Relaxed surfaces of AgAsSe (Pnma)

Miller indices refer to the conventional cell with roughly a = 12.5 Å, b = 4.1 Å, c = 6.3 Å. A slab's termination, or an adsorbate's site, needn't be the most stable one. Unless it was free, the lattice is the bulk crystal's, which may come from another functional.

A (112) slab (20 Ag, 20 As and 20 Se atoms), relaxed in r2SCAN+rVV10 with the first 20 atoms held:
60
Lattice="10.0256 0 0 3.1031 12.5724 0 0 0 26.6545" pbc="T T F"
Se 8.003 1.834 11.386
Ag 0.6 1.826 11.535
Ag 5.01 8.025 11.977
Se 7.632 7.976 12.117
Se 4.542 11.984 12.149
Ag 7.164 11.935 12.29
Ag 8.472 5.562 12.731
Se 11.094 5.553 12.88
As 1.72 3.315 13.284
As 10.813 9.595 13.312
As 8.284 9.894 13.342
As 4.248 3.602 13.37
Se 4.9 1.363 13.775
Ag 7.522 1.355 13.924
Ag 1.907 7.554 14.365
Se 4.529 7.505 14.506
Se 11.464 11.512 14.537
Ag 4.061 11.464 14.678
Ag 5.368 5.09 15.119
Se 7.991 5.082 15.268
Se 4.347 9.119 7.054
Se 7.631 6.401 7.806
Ag 2.5 8.195 8.414
As 7.818 4.148 8.51
Ag 5.265 7.166 8.538
As 6.836 10.597 8.634
As 4.489 10.994 8.555
Se 0.777 2.081 8.85
As 10.199 4.328 8.781
Ag 7.759 8.373 9.529
Se 7.622 12.554 9.696
Se 10.505 8.4 9.828
Ag 3.082 2.182 9.874
Ag 11.425 5.953 10.295
Se 4.061 6.018 10.51
Ag 9.946 12.266 10.573
As 4.768 3.778 10.938
As 3.899 10.067 10.872
As 7.289 4.074 10.994
As 11.39 10.286 11.009
As 7.707 9.203 15.645
As 8.705 2.842 15.661
As 1.2 3.139 15.716
As 5.172 9.422 15.783
Se 1.907 0.898 16.144
Ag 9.15 7.222 16.082
Ag 4.569 0.963 16.359
Ag 2.886 4.734 16.78
Se 8.592 11.089 16.826
Se 11.475 6.935 16.958
Ag 11.338 11.116 17.126
Se 5.191 4.836 17.805
As 5.794 2.588 17.874
As 2.235 8.892 18.021
As 8.176 2.769 18.145
As 4.582 8.495 18.1
Ag 3.806 12.323 18.117
Ag 6.571 11.294 18.241
Se 8.362 0.515 18.848
Se 4.724 10.369 19.6

A (511) slab (36 Ag, 36 As and 36 Se atoms), relaxed in r2SCAN+rVV10:
108
Lattice="7.338 0 0 -4.0769 20.7046 0 0 0 32.3872" pbc="T T F"
Se 1.425 12.303 7.249
Se -0.337 17.821 7.315
As -1.979 19.529 7.731
Se 3.316 0.821 8.345
Ag 3.515 12.947 8.408
Ag 1.791 2.806 8.575
Se 0.725 5.081 8.617
As 4.958 9.786 8.559
As 3.248 8.213 8.672
Ag 1.864 10.415 8.933
Ag 0.802 13.525 9.34
As 3.771 16.965 9.442
As -1.304 17.988 9.485
Ag 5.668 4.627 9.666
Se -1.877 13.911 9.677
Se -0.468 9.444 9.893
Ag 0.903 0.554 10.049
As 3.83 6.317 10.148
Se 6.043 2.135 10.507
Se 2.962 18.958 10.567
As 1.451 5.749 10.779
Ag 3.362 1.785 10.89
Ag -1.649 11.55 11.011
As 4.275 15.318 11.236
As 1.875 14.521 11.422
Ag 0.477 18.41 11.35
Se 3.033 11.167 11.485
Ag -0.166 7.529 11.71
As 1.8 3.545 11.976
Se 4.64 7.148 12.21
As 6.72 3.03 12.599
Se -0.545 20.461 12.588
Ag -3.108 19.708 12.74
Se 1.106 16.316 12.772
As 2.154 12.679 13.08
Ag 3.586 9.342 13.206
As -0.253 11.871 13.247
Ag -1.442 15.822 13.155
Ag 5.224 4.898 13.418
Se 1.141 8.449 13.794
As 6.916 0.871 13.894
Se 2.695 4.358 13.996
Se -2.592 17.745 14.487
As 4.502 0.456 14.645
Se -1.124 13.622 14.585
Ag 2.269 17.086 15.003
As 0.094 10.14 15.075
Ag 3.705 12.998 15.072
Ag 1.464 6.306 15.269
As 5.055 9.287 15.33
Ag 3.018 2.309 15.617
Se -1.055 5.707 15.689
As 0.705 18.92 15.838
Se 0.464 1.738 15.905
Se 2.635 14.964 16.482
As -1.684 18.487 16.549
Se 4.153 10.995 16.698
Ag 0.08 14.393 16.77
As 5.381 7.415 17.058
Ag 1.635 10.396 17.118
Ag -0.607 3.703 17.316
As 3.004 6.562 17.312
Ag -3.247 20.32 17.384
As -1.403 16.246 17.742
Se 4.222 3.08 17.802
Se 1.613 19.662 17.9
Se 0.403 12.343 18.391
As 3.521 15.831 18.493
Se 1.958 8.253 18.593
Ag -2.126 11.804 18.97
As 3.351 4.831 19.14
Ag 4.54 0.88 19.233
Ag -0.488 7.36 19.181
As 0.944 4.023 19.307
Se 1.993 0.385 19.615
Ag 2.13 17.698 19.648
As 3.716 13.672 19.788
Se -0.434 16.945 19.799
Se -1.541 9.553 20.177
As 1.298 13.157 20.411
Ag 3.264 9.172 20.678
Se 0.065 5.535 20.902
As 1.224 2.181 20.965
Ag -1.455 18.997 21.037
As 6.161 1.383 21.151
Ag 4.748 5.151 21.376
Ag -0.263 14.917 21.497
As 1.648 10.953 21.608
Se 3.397 18.449 21.82
Se 4.393 14.567 21.88
As -0.732 10.385 22.239
Ag 2.195 16.148 22.338
Se 3.566 7.258 22.494
Se 4.976 2.79 22.71
Ag 4.768 12.075 22.721
As 0.325 19.418 22.903
As 2.588 20.442 22.945
Ag 2.297 3.177 23.048
Ag 1.234 6.287 23.454
As -0.15 8.489 23.715
As 5.479 6.916 23.828
Se 2.374 11.62 23.77
Ag 1.308 13.896 23.812
Ag -0.416 3.755 23.98
Se -0.218 15.881 24.042
As 1.001 17.877 24.656
Se 1.674 4.399 25.138
Se -0.642 19.586 25.072

A (213) slab (28 Ag, 28 As and 28 Se atoms), relaxed in r2SCAN+rVV10 with the first 42 atoms held:
84
Lattice="13.3525 0 0 -6.3626 12.8648 0 0 0 29.4792" pbc="T T F"
Se 5.718 0.314 11.806
Ag 9.564 4.398 11.812
Ag -4.77 10.844 11.765
Ag 8.269 0.157 12.41
Se -1.237 4.241 12.415
Ag 2.888 6.575 12.457
As -0.748 1.944 12.71
As -3.929 8.663 12.795
Se 2.536 10.522 12.925
Se 5.44 6.378 13.049
As -1.448 8.238 13.179
As 1.734 2.091 13.264
Ag 5.088 10.325 13.517
Ag 6.07 3.879 13.564
Se -4.14 12.66 13.559
Se 8.621 3.721 14.168
Ag -0.607 6.056 14.21
Ag -1.589 12.502 14.162
As 9.11 1.425 14.463
As 5.929 8.143 14.548
Se -0.959 10.003 14.678
Se 1.945 5.859 14.801
As 8.41 7.718 14.932
As 11.591 1.572 15.016
Ag 2.575 3.359 15.317
Ag 1.593 9.806 15.269
Se 5.718 12.14 15.311
Se 5.126 3.202 15.92
Ag -5.083 11.983 15.915
Ag 9.251 5.536 15.962
As 5.615 0.905 16.215
As 2.434 7.624 16.3
Se -4.453 9.483 16.43
Se -1.55 5.34 16.554
As 4.915 7.199 16.684
As 8.096 1.053 16.769
Ag -1.902 9.286 17.022
Ag -0.92 2.84 17.069
Se 2.223 11.621 17.064
Se 1.631 2.683 17.673
Ag 5.756 5.017 17.715
Ag 4.774 11.464 17.667
Se 3.147 8.226 7.528
Ag 4.771 6.455 8.431
Ag 1.941 6.449 8.853
Se 6.75 5.054 9.199
As 3.064 9.868 9.305
Se 9.383 0.903 9.425
Se -0.515 7.606 9.352
As 6.103 2.793 9.454
As 5.43 9.513 9.479
Ag -2.5 6.522 10.337
Se 2.824 4.662 10.554
As 8.209 2.368 10.737
Ag 5.975 7.396 10.738
As 2.646 2.29 10.942
Ag 0.349 5.542 10.891
Ag 11.213 0.46 11.101
As -0.424 9.298 11.081
Se 6.129 11.076 11.192
Se 8.642 6.876 11.391
As 1.995 8.772 11.397
As 4.998 2.564 11.683
As 2.351 0.433 17.797
As -1.009 7.089 18.083
Se 5.696 8.986 18.088
Se 8.209 4.786 18.287
Ag 9.488 2.537 18.378
As 1.41 6.563 18.398
As 4.703 0.707 18.537
Ag 0.638 10.32 18.588
As 12.492 0.629 18.742
Ag 8.364 8.465 18.741
Se -1.837 11.2 18.925
Ag 3.486 9.339 19.142
As 1.246 0.204 20.025
As 8.909 6.349 20.001
Se 11.318 2.094 20.055
Se 1.501 8.255 20.127
As -2.078 5.993 20.174
Se 7.588 10.808 20.28
Ag -0.955 9.413 20.626
Ag -3.785 9.406 21.048
Se -2.161 7.636 21.951

A (013) slab (24 Ag, 24 As and 24 Se atoms), relaxed in r2SCAN+rVV10 with the first 28 atoms held:
72
Lattice="12.3345 0 0 0 13.3525 0 0 0 24.8349" pbc="T T F"
Se 10.366 0.923 10.324
Se 8.136 7.599 10.324
Se 4.198 0.645 10.856
Se 1.969 7.321 10.856
As 0.149 0.434 11.259
As 6.018 7.11 11.259
Ag 8.115 0.293 11.528
Ag 1.948 4.77 11.479
Ag 10.386 6.969 11.528
Ag 4.219 11.446 11.479
As 6.316 4.629 11.748
As 12.185 11.305 11.748
Se 10.366 4.418 12.151
Se 8.136 11.094 12.151
Se 4.198 4.14 12.683
Se 1.969 10.816 12.683
As 0.149 3.929 13.087
As 6.018 10.605 13.087
Ag 4.219 1.589 13.307
Ag 1.948 8.265 13.307
Ag 8.115 3.788 13.356
Ag 10.386 10.464 13.356
As 12.185 1.448 13.576
As 6.316 8.124 13.576
Se 8.136 1.237 13.979
Se 10.366 7.913 13.979
Se 1.969 0.959 14.511
Se 4.198 7.635 14.511
Se 2.845 6.587 7.229
Se 3.322 13.264 7.229
As 0.514 6.643 7.519
As 5.653 13.319 7.519
Se 7.957 3.367 8.06
As 12.156 4.399 8.147
Se 10.545 10.043 8.06
As 6.346 11.076 8.147
Ag 3.803 4.63 8.635
Ag 2.364 11.306 8.635
Ag 8.358 5.605 8.953
Ag 10.144 12.281 8.953
Se 1.581 3.379 9.272
Se 4.586 10.055 9.272
Ag 2 0.734 9.358
As 5.956 3.484 9.404
Ag 4.168 7.41 9.358
As 0.212 10.16 9.404
Ag 10.194 3.56 9.639
Ag 8.307 10.236 9.639
As 6.236 1.063 9.84
As 12.265 7.739 9.84
As 6.098 0.819 14.994
As 0.069 7.495 14.994
Ag 4.027 4.998 15.196
Ag 2.14 11.675 15.196
As 12.123 5.074 15.431
As 6.379 11.751 15.431
Ag 10.335 1.148 15.477
Ag 8.167 7.824 15.477
Se 7.749 5.179 15.563
Se 10.753 11.856 15.563
Ag 2.191 2.953 15.882
Ag 3.976 9.629 15.882
Ag 9.97 3.928 16.2
Ag 8.532 10.604 16.2
As 5.988 4.159 16.688
As 0.179 10.835 16.688
Se 1.79 5.191 16.775
Se 4.377 11.867 16.775
As 6.682 1.915 17.316
As 11.82 8.591 17.316
Se 9.012 1.97 17.606
Se 9.489 8.647 17.606

A (201) slab (24 Ag, 24 As and 24 Se atoms), relaxed in r2SCAN+rVV10 with the first 28 atoms held:
72
Lattice="7.888 0 0 0 17.4729 0 0 0 27.5115" pbc="T T F"
Ag 2.958 1.088 11.575
Ag 6.902 1.088 11.575
As 2.958 16.006 11.568
As 6.902 16.006 11.568
Ag 0.986 4.883 12.151
Ag 4.93 4.883 12.151
As 2.958 8.34 12.635
As 6.902 8.34 12.635
Se 0.986 2.332 12.785
Se 4.93 2.332 12.785
Se 0.986 11.493 13.209
Se 4.93 11.493 13.209
Se 2.958 6.097 13.39
Se 6.902 6.097 13.39
Se 2.958 15.259 13.814
Se 6.902 15.259 13.814
As 0.986 9.25 13.964
As 4.93 9.25 13.964
Ag 2.958 12.707 14.448
Ag 6.902 12.707 14.448
As 0.986 1.584 15.03
As 4.93 1.584 15.03
Ag 0.986 16.502 15.023
Ag 4.93 16.502 15.023
As 2.958 2.916 15.936
As 6.902 2.916 15.936
Ag 2.958 5.471 15.943
Ag 6.902 5.471 15.943
As 2.958 13.579 7.983
As 6.902 4.04 8.221
As 2.958 4.147 8.214
Se 6.902 10.745 8.544
Se 0.968 15.121 8.602
Se 4.948 15.121 8.602
Ag 1.065 0.208 8.735
Ag 4.851 0.208 8.735
Se 0.897 7.197 8.782
Se 5.019 7.197 8.782
Ag 6.902 13.239 8.785
Se 6.902 1.773 9.025
Se 2.958 1.911 9.058
As 0.967 4.988 9.601
As 4.949 4.988 9.601
Se 2.958 12.18 9.758
Ag 2.958 7.932 10.138
Ag 6.902 8.605 10.128
Ag 0.447 11.233 10.644
Ag 5.469 11.233 10.644
As 0.974 14.529 10.965
As 4.942 14.529 10.965
Ag 0.504 9.31 16.488
Ag 5.412 9.31 16.488
As 2.958 12.57 17.011
As 6.902 12.581 17.049
Se 0.979 6.744 17.078
Se 4.937 6.744 17.078
Se 2.958 10.206 17.224
Se 1.166 15.653 17.55
Se 4.75 15.653 17.55
Ag 6.902 16.944 17.595
Se 6.902 1.975 18.138
Se 6.902 10.519 18.217
Ag 2.958 17.419 18.205
Se 2.958 2.451 18.283
As 0.983 13.437 18.408
As 4.933 13.437 18.408
Ag 0.695 3.812 18.934
Ag 5.221 3.812 18.934
Ag 2.958 8.238 18.916
As 1.117 6.253 19.431
As 4.799 6.253 19.431
As 6.902 5.712 20.396

A (012) slab (20 Ag, 20 As and 20 Se atoms), relaxed in r2SCAN+rVV10 with the first 24 atoms held:
60
Lattice="10.0256 0 0 0 12.3345 0 0 0 27.3391" pbc="T T F"
Se 4.542 1.969 11.471
Ag 7.164 1.948 11.619
As 4.823 6.018 11.83
As 7.351 6.316 11.858
Ag 5.01 10.386 12.069
Se 7.632 10.366 12.216
Se 8.003 4.198 12.688
Ag 0.6 4.219 12.836
As 8.284 0.149 13.047
As 0.787 12.185 13.075
Ag 8.472 8.115 13.286
Se 1.068 8.136 13.433
Se 1.439 1.969 13.906
Ag 4.061 1.948 14.053
As 1.72 6.018 14.264
As 4.248 6.316 14.292
Ag 1.907 10.386 14.503
Se 4.529 10.366 14.651
Se 4.9 4.198 15.123
Ag 7.522 4.219 15.27
As 5.181 0.149 15.481
As 7.71 12.185 15.509
Ag 5.368 8.115 15.72
Se 7.991 8.136 15.868
Se 4.322 10.5 7.055
As 4.43 0.299 8.145
Se 7.594 7.999 8.267
As 6.784 0.031 8.461
Ag 2.477 9.821 8.566
Se 7.371 2.229 8.949
Ag 5.242 8.876 8.877
As 7.87 5.929 9.401
As 0.211 6.286 9.423
Ag 7.746 10.255 9.585
Se 0.45 10.383 9.881
Ag 9.666 1.948 9.955
Se 1.003 4.181 10.161
As 3.825 12.192 10.6
As 1.279 0.148 10.671
Ag 1.375 8.062 10.819
Ag 3.351 4.179 10.999
Se 4.052 8.126 11.024
Se 8.48 1.959 16.315
Ag 9.181 10.347 16.34
Ag 1.131 1.895 16.52
As 8.707 6.025 16.739
As 1.228 6.316 16.668
Se 1.503 10.348 17.178
Ag 2.867 8.116 17.384
Se 2.057 4.216 17.458
Ag 4.786 4.088 17.754
As 2.295 0.119 17.916
As 4.663 12.096 17.938
Se 5.162 8.396 18.39
Ag 7.29 2.708 18.462
Ag 0.03 3.654 18.773
As 5.748 6.198 18.878
Se 4.939 1.832 19.072
As 8.103 6.466 19.194
Se 8.211 4.333 20.284

A (312) slab (24 Ag, 24 As and 24 Se atoms), relaxed in r2SCAN+rVV10 with the first 30 atoms held:
72
Lattice="10.0256 0 0 -0.7162 14.3343 0 0 0 26.9961" pbc="T T F"
Se 6.929 11.877 11.301
Se 4.184 0.082 11.389
Ag -0.475 11.785 11.417
Ag 6.806 0.024 11.527
As 1.003 2.085 11.577
As 3.174 9.238 11.602
As 0.645 9.509 11.729
As 3.532 2.327 11.754
Ag 7.755 4.388 11.804
Se 0.352 4.331 11.942
Ag 4.294 6.962 11.914
Se 6.916 6.869 12.03
Se 3.826 10.637 13.396
Ag 6.448 10.544 13.512
Se 0.364 13.176 13.484
Ag 2.986 13.118 13.622
As 7.926 0.845 13.672
As 0.071 7.998 13.696
As 0.429 1.087 13.849
As 7.568 8.269 13.824
Ag 4.652 3.148 13.899
Se 7.274 3.091 14.037
Ag 1.191 5.722 14.009
Se 3.813 5.629 14.125
Se 0.722 9.397 15.49
Ag 3.345 9.304 15.607
Se 7.287 11.936 15.579
Ag -0.117 11.878 15.716
As 6.993 6.757 15.791
As 4.107 13.939 15.767
Se 0.075 2.381 6.932
As 7.084 4.435 7.319
Se 6.918 6.811 7.377
As 9.149 11.543 7.417
As 9.471 4.575 7.523
As 7.023 10.655 7.467
Se 3.326 9.461 7.716
Ag 0.797 9.748 8.138
Ag 2.207 2.567 8.165
Ag 4.622 7.286 8.417
Se -0.263 13.125 9.107
Se 7.157 1.322 9.23
Ag 9.763 1.436 9.413
As 4.077 3.366 9.565
Ag 0.618 5.515 9.587
As 3.687 10.75 9.641
As 6.634 3.557 9.659
Ag 7.268 7.981 9.681
As 6.187 10.343 9.709
Se 3.299 5.6 9.859
Se -0.074 8.105 9.939
Ag 2.116 12.79 9.882
As 4.451 7.015 15.917
As 6.635 14.207 15.922
Ag 1.483 1.936 16.086
Se 4.141 1.847 16.164
Se 0.65 4.409 16.184
Ag 8.014 4.308 16.429
Ag 5.899 10.216 17.002
Ag 0.093 7.618 17.295
Ag 8.498 1.53 17.534
Se 7.562 8.213 17.562
Ag 5.845 2.956 17.689
As 1.011 13.011 17.678
As 3.904 5.389 17.78
Se 3.567 10.689 17.924
As 1.467 5.649 18.019
As 3.432 13.059 18.038
Se 0.906 0.743 18.306
Ag 6.842 5.878 18.845
Se 7.875 3.568 19.034
Se 4.53 6.828 19.487

A (212) slab (20 Ag, 20 As and 20 Se atoms), relaxed in r2SCAN+rVV10 with the first 21 atoms held:
60
Lattice="10.0256 0 0 -3.8193 13.2606 0 0 0 25.1371" pbc="T T F"
As 4.823 1.581 10.57
Se 4.171 3.856 10.575
As 7.351 1.848 10.706
Se 4.184 12.834 10.701
Ag -3.22 12.799 10.846
Se -2.381 10.313 11.014
Ag 0.241 10.24 11.144
As 3.89 7.754 11.729
As 1.362 8.042 11.812
Ag 5.01 5.556 12.396
Se 7.632 5.483 12.526
Ag 8.472 2.997 12.695
As 1.72 0.687 12.834
Se 1.068 2.962 12.84
As 4.248 0.954 12.97
Se 1.08 11.94 12.965
Ag 3.703 11.905 13.11
Se 4.542 9.419 13.279
Ag 7.164 9.346 13.409
As 0.787 6.86 13.993
As -1.742 7.148 14.076
As -0.152 9.242 7.233
As -2.281 8.41 7.452
Se 4.131 7.321 7.84
Se 7.768 4.675 7.927
Ag 1.604 7.646 8.168
Se 0.882 0.259 8.291
As 7.938 2.329 8.278
As 0.287 2.476 8.639
Se 0.558 11.097 8.572
Ag 5.453 5.295 8.844
Ag 3.199 0.096 9.307
Ag 2.885 10.917 9.526
As 4.449 8.892 9.554
As 6.927 8.507 9.725
Ag 8.04 6.179 10.051
Se 0.682 6.387 10.223
Ag 1.503 3.861 10.415
Se 4.454 4.368 14.685
Ag 1.787 4.591 14.949
As 4.811 13.196 14.989
Se 7.796 2.175 15.075
As 1.1 0.168 15.231
Ag 5.115 1.932 15.305
Se 1.633 8.631 15.371
Ag 0.333 10.937 15.366
Se -2.282 11.083 15.437
Ag 4.281 8.042 15.508
As 7.611 5.864 16.187
Ag -0.634 3.696 16.358
As 5.187 5.869 16.384
As 1.647 12.88 16.556
Ag 2.064 2.108 16.66
Ag -0.311 8.397 16.866
Ag 6.206 9.464 17.026
As 4.056 12.715 17.32
Se 3.83 10.381 17.368
Se 1.445 4.414 17.51
Se 4.402 1.296 17.752
Se 7.672 7.536 17.926

A (312) slab (24 Ag, 24 As and 24 Se atoms), relaxed in r2SCAN+rVV10 with the first 30 atoms held:
72
Lattice="10.0256 0 0 -0.7162 14.3343 0 0 0 26.9177" pbc="T T F"
Se 7.645 8.157 11.113
Ag 0.241 8.064 11.229
Se 4.184 10.695 11.201
Ag 6.806 10.638 11.339
As 3.89 5.517 11.414
As 1.003 12.699 11.389
As 1.362 5.788 11.541
Ag 8.472 0.668 11.616
As 3.532 12.941 11.566
Ag 5.01 3.242 11.726
Se 1.068 0.61 11.754
Se 7.632 3.149 11.842
Se 4.542 6.917 13.208
Ag 7.164 6.824 13.324
Se 1.08 9.455 13.296
Ag 3.703 9.398 13.434
As 0.787 4.277 13.508
As 7.926 11.459 13.484
As 8.284 4.548 13.636
As 0.429 11.701 13.661
Ag 4.652 13.762 13.711
Ag 1.907 2.002 13.821
Se 7.274 13.704 13.849
Se 4.529 1.909 13.937
Se 1.439 5.676 15.302
Ag 4.061 5.583 15.419
Se 8.003 8.215 15.391
Ag 0.6 8.158 15.528
As 7.71 3.037 15.603
As 4.823 10.218 15.579
Se 8.042 3.007 7.326
As 7.837 6.942 7.325
As -0.143 8.006 7.336
Se 4.09 5.64 7.543
As 8.417 0.698 7.667
Ag 1.576 6.228 7.935
Ag 5.642 3.584 8.079
As 0.598 0.289 8.251
Se 0.413 9.623 9.018
Se 7.025 11.776 8.998
Ag -0.439 12.251 9.17
As 4.02 13.863 9.244
As 4.376 7.002 9.429
As 6.88 6.656 9.522
Se 4.32 1.863 9.572
Ag 8.043 4.37 9.564
As 6.48 13.968 9.643
Ag 1.712 2.102 9.661
Se 0.686 4.481 9.679
Ag 2.787 9.026 9.714
As 5.162 3.312 15.774
As 7.389 10.492 15.774
Se 1.302 0.619 15.943
Se 3.899 12.406 15.871
Ag 8.656 0.57 16.181
Ag 1.203 12.274 16.252
Ag 7.331 6.514 17.209
Ag 5.643 13.474 17.324
Se 8.605 4.34 17.402
Se 4.883 7.046 17.539
As 2.024 2.1 17.617
As 1.824 8.851 17.566
Ag 8.602 12.008 17.554
As 4.403 1.79 17.722
Ag 1.261 4.588 17.674
As 4.331 9.333 17.869
Se 0.827 10.834 18.417
Se 7.637 14.108 18.61
Ag 6.551 4.087 18.748
Ag 3.387 5.496 19.104
Se 1.318 7.052 19.089
Se 4.444 3.235 19.671
